Relaxed crystal structures

EuMg2 (P63/mmc), relaxed in r2SCAN:
{"group": "P6_3/mmc", "cell": {"a": 6.322, "c": 10.115}, "sites": [["Eu", "4f", "1/3", "2/3", 0.0631], ["Mg", "2a", 0, 0, 0], ["Mg", "6h", 0.8322, 0.6644, 0.25]]}

ScMg2 (P-3m1), relaxed in PBE:
{"group": "P-3m1", "cell": {"a": 3.237, "c": 15.703}, "sites": [["Sc", "2d", "1/3", "2/3", 0.0819], ["Mg", "2d", "1/3", "2/3", 0.7485], ["Mg", "2d", "1/3", "2/3", 0.4175]]}

LuMg2 (P4/nmm), relaxed in PBE:
{"group": "P4/nmm", "origin": 2, "cell": {"a": 3.516, "c": 12.102}, "sites": [["Lu", "2c", 0.25, 0.25, 0.0942], ["Mg", "2c", 0.25, 0.25, 0.729], ["Mg", "2c", 0.25, 0.25, 0.4219]]}

YMg2 (P4/nmm), relaxed in r2SCAN:
{"group": "P4/nmm", "origin": 2, "cell": {"a": 3.604, "c": 12.099}, "sites": [["Y", "2c", 0.25, 0.25, 0.1038], ["Mg", "2c", 0.25, 0.25, 0.7161], ["Mg", "2c", 0.25, 0.25, 0.4254]]}

ScMg2 (Cmcm), relaxed in r2SCAN:
{"group": "Cmcm", "cell": {"a": 9.464, "b": 5.703, "c": 5.191}, "sites": [["Sc", "4c", 0, 0.3392, 0.25], ["Mg", "8g", 0.3352, 0.3415, 0.25]]}

ScMg2 (Cmmm), relaxed in r2SCAN:
{"group": "Cmmm", "cell": {"a": 15.145, "b": 5.04, "c": 3.621}, "sites": [["Sc", "4g", 0.3282, 0, 0], ["Mg", "4h", 0.1611, 0, 0.5], ["Mg", "2c", 0.5, 0, 0.5], ["Mg", "2a", 0, 0, 0]]}
